Relaxed surfaces of YNi9Zn2 (P4/mbm)

Miller indices refer to the conventional cell with roughly a = 8.1 Å, c = 4.7 Å. A slab's termination, or an adsorbate's site, needn't be the most stable one. Unless it was free, the lattice is the bulk crystal's, which may come from another functional.

A (001) slab (36 Ni, 4 Y and 8 Zn atoms, net moment 17.4 μB), relaxed in r2SCAN with the first 24 atoms held:
48
Lattice="7.9801 0 0 0 7.9801 0 0 0 23.5308" pbc="T T F"
Y 0 0 6.585
Zn 4.919 0.929 6.625
Zn 0.929 3.061 6.625
Y 3.99 3.99 6.585
Zn 7.051 4.919 6.625
Zn 3.061 7.051 6.625
Ni 2.566 1.424 7.452
Ni 6.556 2.566 7.452
Ni 1.424 5.414 7.452
Ni 5.414 6.556 7.452
Ni 3.99 0 8.742
Ni 6.301 0.518 8.742
Ni 0.518 1.679 8.742
Ni 4.508 2.311 8.742
Ni 2.311 3.472 8.742
Ni 0 3.99 8.742
Ni 5.669 4.508 8.742
Ni 3.472 5.669 8.742
Ni 7.462 6.301 8.742
Ni 1.679 7.462 8.742
Ni 2.567 1.423 9.946
Ni 6.557 2.567 9.946
Ni 1.423 5.413 9.946
Ni 5.413 6.557 9.946
Y 0 0 11.054
Zn 4.929 0.939 11.081
Zn 0.939 3.051 11.081
Y 3.99 3.99 11.054
Zn 7.041 4.929 11.081
Zn 3.051 7.041 11.081
Ni 2.557 1.433 12.217
Ni 6.547 2.557 12.217
Ni 1.433 5.423 12.217
Ni 5.423 6.547 12.217
Ni 3.99 0 13.38
Ni 6.315 0.503 13.403
Ni 0.503 1.665 13.403
Ni 4.493 2.325 13.403
Ni 2.325 3.487 13.403
Ni 0 3.99 13.38
Ni 5.655 4.493 13.403
Ni 3.487 5.655 13.403
Ni 7.477 6.315 13.403
Ni 1.665 7.477 13.403
Ni 2.562 1.428 14.55
Ni 6.552 2.562 14.55
Ni 1.428 5.418 14.55
Ni 5.418 6.552 14.55

A (001) slab (36 Ni, 4 Y and 8 Zn atoms, net moment 17.4 μB), relaxed in r2SCAN with the first 24 atoms held:
48
Lattice="7.9801 0 0 0 7.9801 0 0 0 23.5308" pbc="T T F"
Ni 2.563 1.427 6.475
Ni 6.553 2.563 6.475
Ni 1.427 5.417 6.475
Ni 5.417 6.553 6.475
Ni 3.99 0 7.638
Ni 6.314 0.508 7.616
Ni 0.508 1.666 7.616
Ni 4.498 2.324 7.616
Ni 2.324 3.482 7.616
Ni 0 3.99 7.638
Ni 5.656 4.498 7.616
Ni 3.482 5.656 7.616
Ni 7.473 6.314 7.616
Ni 1.666 7.473 7.616
Ni 2.567 1.423 8.808
Ni 6.557 2.567 8.808
Ni 1.423 5.413 8.808
Ni 5.413 6.557 8.808
Y 0 0 9.946
Zn 4.929 0.939 9.946
Zn 0.939 3.051 9.946
Y 3.99 3.99 9.946
Zn 7.041 4.929 9.946
Zn 3.051 7.041 9.946
Ni 2.558 1.432 11.083
Ni 6.548 2.558 11.083
Ni 1.432 5.422 11.083
Ni 5.422 6.548 11.083
Ni 3.99 0 12.225
Ni 0 3.99 12.225
Ni 6.309 0.511 12.281
Ni 0.511 1.671 12.281
Ni 4.501 2.319 12.281
Ni 2.319 3.479 12.281
Ni 5.661 4.501 12.281
Ni 3.479 5.661 12.281
Ni 7.469 6.309 12.281
Ni 1.671 7.469 12.281
Ni 2.569 1.421 13.564
Ni 6.559 2.569 13.564
Ni 1.421 5.411 13.564
Ni 5.411 6.559 13.564
Y 0 0 14.444
Zn 4.916 0.926 14.378
Zn 0.926 3.064 14.378
Y 3.99 3.99 14.444
Zn 7.054 4.916 14.378
Zn 3.064 7.054 14.378

A (001) slab with O added as an adsorbate (36 Ni, 1 O, 4 Y and 8 Zn atoms, net moment 17.3 μB), relaxed in r2SCAN with the first 24 atoms held:
49
Lattice="7.9801 0 0 0 7.9801 0 0 0 23.5308" pbc="T T F"
Ni 2.563 1.427 6.475
Ni 6.553 2.563 6.475
Ni 1.427 5.417 6.475
Ni 5.417 6.553 6.475
Ni 3.99 0 7.638
Ni 6.314 0.508 7.616
Ni 0.508 1.666 7.616
Ni 4.498 2.324 7.616
Ni 2.324 3.482 7.616
Ni 0 3.99 7.638
Ni 5.656 4.498 7.616
Ni 3.482 5.656 7.616
Ni 7.473 6.314 7.616
Ni 1.666 7.473 7.616
Ni 2.567 1.423 8.808
Ni 6.557 2.567 8.808
Ni 1.423 5.413 8.808
Ni 5.413 6.557 8.808
Y 0 0 9.946
Zn 4.929 0.939 9.946
Zn 0.939 3.051 9.946
Y 3.99 3.99 9.946
Zn 7.041 4.929 9.946
Zn 3.051 7.041 9.946
Ni 2.567 1.442 11.077
Ni 6.56 2.547 11.078
Ni 1.435 5.423 11.099
Ni 5.425 6.554 11.084
Ni 3.994 0.001 12.226
Ni 0.005 3.988 12.215
Ni 5.658 4.497 12.248
Ni 1.673 7.479 12.233
Ni 6.331 0.501 12.287
Ni 0.512 1.649 12.277
Ni 4.515 2.32 12.267
Ni 2.318 3.5 12.277
Ni 3.471 5.672 12.288
Ni 7.466 6.307 12.285
Ni 2.596 1.452 13.523
Ni 6.56 2.573 13.556
Ni 1.405 5.387 13.635
Ni 5.405 6.553 13.581
Zn 0.905 3.011 14.348
Zn 4.957 0.934 14.365
Y 3.999 3.969 14.425
Zn 6.972 4.866 14.355
Zn 3.174 7.124 14.445
Y 0.097 7.887 14.588
O 1.531 6.499 15.24

A (001) slab with O2H added as an adsorbate (1 H, 36 Ni, 2 O, 4 Y and 8 Zn atoms, net moment 17.2 μB), relaxed in r2SCAN with the first 24 atoms held:
51
Lattice="7.9801 0 0 0 7.9801 0 0 0 23.5308" pbc="T T F"
Ni 2.563 1.427 6.475
Ni 6.553 2.563 6.475
Ni 1.427 5.417 6.475
Ni 5.417 6.553 6.475
Ni 3.99 0 7.638
Ni 6.314 0.508 7.616
Ni 0.508 1.666 7.616
Ni 4.498 2.324 7.616
Ni 2.324 3.482 7.616
Ni 0 3.99 7.638
Ni 5.656 4.498 7.616
Ni 3.482 5.656 7.616
Ni 7.473 6.314 7.616
Ni 1.666 7.473 7.616
Ni 2.567 1.423 8.808
Ni 6.557 2.567 8.808
Ni 1.423 5.413 8.808
Ni 5.413 6.557 8.808
Y 0 0 9.946
Zn 4.929 0.939 9.946
Zn 0.939 3.051 9.946
Y 3.99 3.99 9.946
Zn 7.041 4.929 9.946
Zn 3.051 7.041 9.946
Ni 2.55 1.428 11.088
Ni 6.559 2.535 11.079
Ni 1.426 5.438 11.078
Ni 5.429 6.565 11.077
Ni 3.995 0.008 12.237
Ni 0.006 3.992 12.195
Ni 5.66 4.499 12.248
Ni 6.314 0.509 12.328
Ni 0.513 1.657 12.318
Ni 4.506 2.311 12.288
Ni 2.322 3.482 12.265
Ni 3.469 5.669 12.263
Ni 7.47 6.319 12.3
Ni 1.661 7.478 12.289
Ni 6.549 2.61 13.523
Ni 5.386 6.519 13.51
Ni 2.598 1.431 13.583
Ni 1.417 5.409 13.559
Zn 0.944 3.078 14.345
Y 3.973 4.005 14.431
Zn 7.054 4.891 14.35
Zn 3.046 7.059 14.354
Zn 4.919 0.93 14.456
Y 7.948 7.976 14.649
O 6.198 0.221 15.992
H 6.886 2.054 16.132
O 7.186 1.208 16.538

A (001) slab with H added as an adsorbate (1 H, 36 Ni, 4 Y and 8 Zn atoms, net moment 16.5 μB), relaxed in r2SCAN with the first 24 atoms held:
49
Lattice="7.9801 0 0 0 7.9801 0 0 0 23.5308" pbc="T T F"
Ni 2.563 1.427 6.475
Ni 6.553 2.563 6.475
Ni 1.427 5.417 6.475
Ni 5.417 6.553 6.475
Ni 3.99 0 7.638
Ni 6.314 0.508 7.616
Ni 0.508 1.666 7.616
Ni 4.498 2.324 7.616
Ni 2.324 3.482 7.616
Ni 0 3.99 7.638
Ni 5.656 4.498 7.616
Ni 3.482 5.656 7.616
Ni 7.473 6.314 7.616
Ni 1.666 7.473 7.616
Ni 2.567 1.423 8.808
Ni 6.557 2.567 8.808
Ni 1.423 5.413 8.808
Ni 5.413 6.557 8.808
Y 0 0 9.946
Zn 4.929 0.939 9.946
Zn 0.939 3.051 9.946
Y 3.99 3.99 9.946
Zn 7.041 4.929 9.946
Zn 3.051 7.041 9.946
Ni 2.559 1.432 11.099
Ni 6.536 2.562 11.077
Ni 1.431 5.425 11.077
Ni 5.417 6.556 11.08
Ni 3.987 0.005 12.242
Ni 0.508 1.674 12.244
Ni 7.977 3.993 12.208
Ni 6.312 0.511 12.266
Ni 4.494 2.315 12.284
Ni 2.317 3.476 12.262
Ni 5.658 4.505 12.271
Ni 3.481 5.659 12.262
Ni 7.469 6.314 12.274
Ni 1.676 7.467 12.271
Ni 6.562 2.571 13.554
Ni 1.425 5.404 13.561
Ni 5.416 6.557 13.563
Ni 2.555 1.415 13.671
Y 0.036 0.018 14.425
Zn 4.952 0.913 14.373
Zn 0.894 3.095 14.356
Y 3.996 3.981 14.421
Zn 7.059 4.921 14.374
Zn 3.083 7.015 14.372
H 1.94 1.663 15.101

A (001) slab with H added as an adsorbate (1 H, 36 Ni, 4 Y and 8 Zn atoms, net moment 16.5 μB), relaxed in r2SCAN with the first 24 atoms held:
49
Lattice="7.9801 0 0 0 7.9801 0 0 0 23.5308" pbc="T T F"
Ni 2.563 1.427 6.475
Ni 6.553 2.563 6.475
Ni 1.427 5.417 6.475
Ni 5.417 6.553 6.475
Ni 3.99 0 7.638
Ni 6.314 0.508 7.616
Ni 0.508 1.666 7.616
Ni 4.498 2.324 7.616
Ni 2.324 3.482 7.616
Ni 0 3.99 7.638
Ni 5.656 4.498 7.616
Ni 3.482 5.656 7.616
Ni 7.473 6.314 7.616
Ni 1.666 7.473 7.616
Ni 2.567 1.423 8.808
Ni 6.557 2.567 8.808
Ni 1.423 5.413 8.808
Ni 5.413 6.557 8.808
Y 0 0 9.946
Zn 4.929 0.939 9.946
Zn 0.939 3.051 9.946
Y 3.99 3.99 9.946
Zn 7.041 4.929 9.946
Zn 3.051 7.041 9.946
Ni 2.56 1.442 11.077
Ni 6.55 2.559 11.08
Ni 1.434 5.417 11.101
Ni 5.414 6.544 11.075
Ni 3.991 0.002 12.207
Ni 0.004 3.986 12.226
Ni 7.463 6.302 12.242
Ni 6.31 0.511 12.273
Ni 0.51 1.66 12.261
Ni 4.503 2.319 12.274
Ni 2.315 3.485 12.292
Ni 5.662 4.5 12.264
Ni 3.465 5.66 12.288
Ni 1.674 7.465 12.262
Ni 2.575 1.411 13.555
Ni 6.56 2.572 13.566
Ni 5.413 6.554 13.552
Ni 1.407 5.424 13.69
Zn 4.929 0.923 14.371
Zn 0.913 3.005 14.366
Y 3.997 3.985 14.424
Zn 7.029 4.9 14.39
Zn 3.099 7.075 14.353
Y 0.008 7.935 14.424
H 0.799 5.75 15.09

A (001) slab with H added as an adsorbate (1 H, 36 Ni, 4 Y and 8 Zn atoms, net moment 16.8 μB), relaxed in r2SCAN with the first 24 atoms held:
49
Lattice="7.9801 0 0 0 7.9801 0 0 0 23.5308" pbc="T T F"
Y 0 0 6.585
Zn 4.919 0.929 6.625
Zn 0.929 3.061 6.625
Y 3.99 3.99 6.585
Zn 7.051 4.919 6.625
Zn 3.061 7.051 6.625
Ni 2.566 1.424 7.452
Ni 6.556 2.566 7.452
Ni 1.424 5.414 7.452
Ni 5.414 6.556 7.452
Ni 3.99 0 8.742
Ni 6.301 0.518 8.742
Ni 0.518 1.679 8.742
Ni 4.508 2.311 8.742
Ni 2.311 3.472 8.742
Ni 0 3.99 8.742
Ni 5.669 4.508 8.742
Ni 3.472 5.669 8.742
Ni 7.462 6.301 8.742
Ni 1.679 7.462 8.742
Ni 2.567 1.423 9.946
Ni 6.557 2.567 9.946
Ni 1.423 5.413 9.946
Ni 5.413 6.557 9.946
Y 3.99 3.99 11.046
Y 0 0 11.057
Zn 4.93 0.939 11.078
Zn 0.939 3.05 11.078
Zn 7.041 4.93 11.078
Zn 3.05 7.041 11.078
Ni 2.568 1.436 12.215
Ni 6.544 2.568 12.215
Ni 1.436 5.412 12.215
Ni 5.412 6.544 12.215
Ni 3.99 0 13.378
Ni 6.297 0.514 13.42
Ni 0.514 1.683 13.42
Ni 4.499 2.326 13.4
Ni 2.326 3.481 13.4
Ni 0 3.99 13.378
Ni 5.654 4.499 13.4
Ni 3.481 5.654 13.4
Ni 7.466 6.297 13.42
Ni 1.683 7.466 13.42
H 0 0 13.664
Ni 2.595 1.443 14.554
Ni 6.537 2.595 14.554
Ni 1.443 5.385 14.554
Ni 5.385 6.537 14.554

A (001) slab (36 Ni, 4 Y and 8 Zn atoms, net moment 12.5 μB), relaxed in RPBE with the first 30 atoms held:
48
Lattice="8.1492 0 0 0 8.1492 0 0 0 23.6843" pbc="T T F"
Y 0 0 6.643
Zn 5.031 0.956 6.614
Zn 0.956 3.118 6.614
Y 4.075 4.075 6.643
Zn 7.193 5.031 6.614
Zn 3.118 7.193 6.614
Ni 2.621 1.454 7.456
Ni 6.695 2.621 7.456
Ni 1.454 5.528 7.456
Ni 5.528 6.695 7.456
Ni 4.075 0 8.786
Ni 6.44 0.521 8.786
Ni 0.521 1.709 8.786
Ni 4.596 2.366 8.786
Ni 2.366 3.554 8.786
Ni 0 4.075 8.786
Ni 5.784 4.596 8.786
Ni 3.554 5.784 8.786
Ni 7.628 6.44 8.786
Ni 1.709 7.628 8.786
Ni 2.618 1.456 10.012
Ni 6.693 2.618 10.012
Ni 1.456 5.531 10.012
Ni 5.531 6.693 10.012
Y 0 0 11.172
Zn 5.037 0.963 11.172
Zn 0.963 3.112 11.172
Y 4.075 4.075 11.172
Zn 7.187 5.037 11.172
Zn 3.112 7.187 11.172
Ni 2.609 1.466 12.332
Ni 6.683 2.609 12.332
Ni 1.466 5.54 12.332
Ni 5.54 6.683 12.332
Ni 4.075 0 13.521
Ni 0 4.075 13.521
Ni 6.455 0.5 13.552
Ni 0.5 1.694 13.552
Ni 4.575 2.381 13.552
Ni 2.381 3.574 13.552
Ni 5.768 4.575 13.552
Ni 3.574 5.768 13.552
Ni 7.649 6.455 13.552
Ni 1.694 7.649 13.552
Ni 2.611 1.463 14.713
Ni 6.686 2.611 14.713
Ni 1.463 5.538 14.713
Ni 5.538 6.686 14.713

A (001) slab (36 Ni, 4 Y and 8 Zn atoms, net moment 12.5 μB), relaxed in RPBE with the first 28 atoms held:
48
Lattice="8.1492 0 0 0 8.1492 0 0 0 23.6843" pbc="T T F"
Ni 2.611 1.463 6.471
Ni 6.686 2.611 6.471
Ni 1.463 5.538 6.471
Ni 5.538 6.686 6.471
Ni 6.456 0.504 7.634
Ni 0.504 1.693 7.634
Ni 4.578 2.381 7.634
Ni 2.381 3.571 7.634
Ni 5.768 4.578 7.634
Ni 3.571 5.768 7.634
Ni 7.645 6.456 7.634
Ni 1.693 7.645 7.634
Ni 4.075 0 7.654
Ni 0 4.075 7.654
Ni 2.618 1.456 8.852
Ni 6.693 2.618 8.852
Ni 1.456 5.531 8.852
Ni 5.531 6.693 8.852
Y 0 0 10.012
Zn 5.037 0.963 10.012
Zn 0.963 3.112 10.012
Y 4.075 4.075 10.012
Zn 7.187 5.037 10.012
Zn 3.112 7.187 10.012
Ni 2.618 1.456 11.172
Ni 6.693 2.618 11.172
Ni 1.456 5.531 11.172
Ni 5.531 6.693 11.172
Ni 4.075 0 12.352
Ni 6.444 0.523 12.394
Ni 0.523 1.705 12.394
Ni 4.597 2.369 12.394
Ni 2.369 3.552 12.394
Ni 0 4.075 12.352
Ni 5.78 4.597 12.394
Ni 3.552 5.78 12.394
Ni 7.626 6.444 12.394
Ni 1.705 7.626 12.394
Ni 2.625 1.45 13.72
Ni 6.699 2.625 13.72
Ni 1.45 5.524 13.72
Ni 5.524 6.699 13.72
Y 0 0 14.539
Y 4.075 4.075 14.539
Zn 5.028 0.954 14.553
Zn 0.954 3.121 14.553
Zn 7.195 5.028 14.553
Zn 3.121 7.195 14.553

A (001) slab with H added as an adsorbate (1 H, 36 Ni, 4 Y and 8 Zn atoms, net moment 12.6 μB), relaxed in RPBE with the first 28 atoms held:
49
Lattice="8.1492 0 0 0 8.1492 0 0 0 23.6843" pbc="T T F"
Ni 2.611 1.463 6.471
Ni 6.686 2.611 6.471
Ni 1.463 5.538 6.471
Ni 5.538 6.686 6.471
Ni 6.456 0.504 7.634
Ni 0.504 1.693 7.634
Ni 4.578 2.381 7.634
Ni 2.381 3.571 7.634
Ni 5.768 4.578 7.634
Ni 3.571 5.768 7.634
Ni 7.645 6.456 7.634
Ni 1.693 7.645 7.634
Ni 4.075 0 7.654
Ni 0 4.075 7.654
Ni 2.618 1.456 8.852
Ni 6.693 2.618 8.852
Ni 1.456 5.531 8.852
Ni 5.531 6.693 8.852
Y 0 0 10.012
Zn 5.037 0.963 10.012
Zn 0.963 3.112 10.012
Y 4.075 4.075 10.012
Zn 7.187 5.037 10.012
Zn 3.112 7.187 10.012
Ni 2.618 1.456 11.172
Ni 6.693 2.618 11.172
Ni 1.456 5.531 11.172
Ni 5.531 6.693 11.172
Ni 0.001 4.075 12.339
Ni 4.073 0.005 12.365
Ni 6.45 0.52 12.38
Ni 0.523 1.705 12.352
Ni 4.591 2.362 12.395
Ni 2.372 3.546 12.374
Ni 5.78 4.597 12.384
Ni 3.556 5.776 12.375
Ni 7.63 6.449 12.387
Ni 1.714 7.623 12.378
Ni 6.704 2.625 13.712
Ni 1.459 5.517 13.721
Ni 5.531 6.695 13.717
Ni 2.611 1.439 13.829
Y 0.052 0.026 14.528
Zn 5.067 0.941 14.547
Zn 0.929 3.15 14.523
Y 4.082 4.064 14.52
Zn 7.206 5.033 14.548
Zn 3.143 7.156 14.546
H 1.938 1.601 15.265

A (001) slab with H added as an adsorbate (1 H, 36 Ni, 4 Y and 8 Zn atoms, net moment 12.2 μB), relaxed in RPBE with the first 30 atoms held:
49
Lattice="8.1492 0 0 0 8.1492 0 0 0 23.6843" pbc="T T F"
Y 0 0 6.643
Zn 5.031 0.956 6.614
Zn 0.956 3.118 6.614
Y 4.075 4.075 6.643
Zn 7.193 5.031 6.614
Zn 3.118 7.193 6.614
Ni 2.621 1.454 7.456
Ni 6.695 2.621 7.456
Ni 1.454 5.528 7.456
Ni 5.528 6.695 7.456
Ni 4.075 0 8.786
Ni 6.44 0.521 8.786
Ni 0.521 1.709 8.786
Ni 4.596 2.366 8.786
Ni 2.366 3.554 8.786
Ni 0 4.075 8.786
Ni 5.784 4.596 8.786
Ni 3.554 5.784 8.786
Ni 7.628 6.44 8.786
Ni 1.709 7.628 8.786
Ni 2.618 1.456 10.012
Ni 6.693 2.618 10.012
Ni 1.456 5.531 10.012
Ni 5.531 6.693 10.012
Y 0 0 11.172
Zn 5.037 0.963 11.172
Zn 0.963 3.112 11.172
Y 4.075 4.075 11.172
Zn 7.187 5.037 11.172
Zn 3.112 7.187 11.172
Ni 2.619 1.471 12.33
Ni 6.678 2.619 12.33
Ni 1.471 5.53 12.33
Ni 5.53 6.678 12.33
Ni 4.075 0 13.514
Ni 4.582 2.379 13.549
Ni 2.379 3.567 13.549
Ni 0 4.075 13.514
Ni 5.77 4.582 13.549
Ni 3.567 5.77 13.549
Ni 6.442 0.51 13.565
Ni 0.51 1.707 13.565
Ni 7.64 6.442 13.565
Ni 1.707 7.64 13.565
H 0 0 13.813
Ni 2.643 1.476 14.717
Ni 6.674 2.643 14.717
Ni 1.476 5.506 14.717
Ni 5.506 6.674 14.717
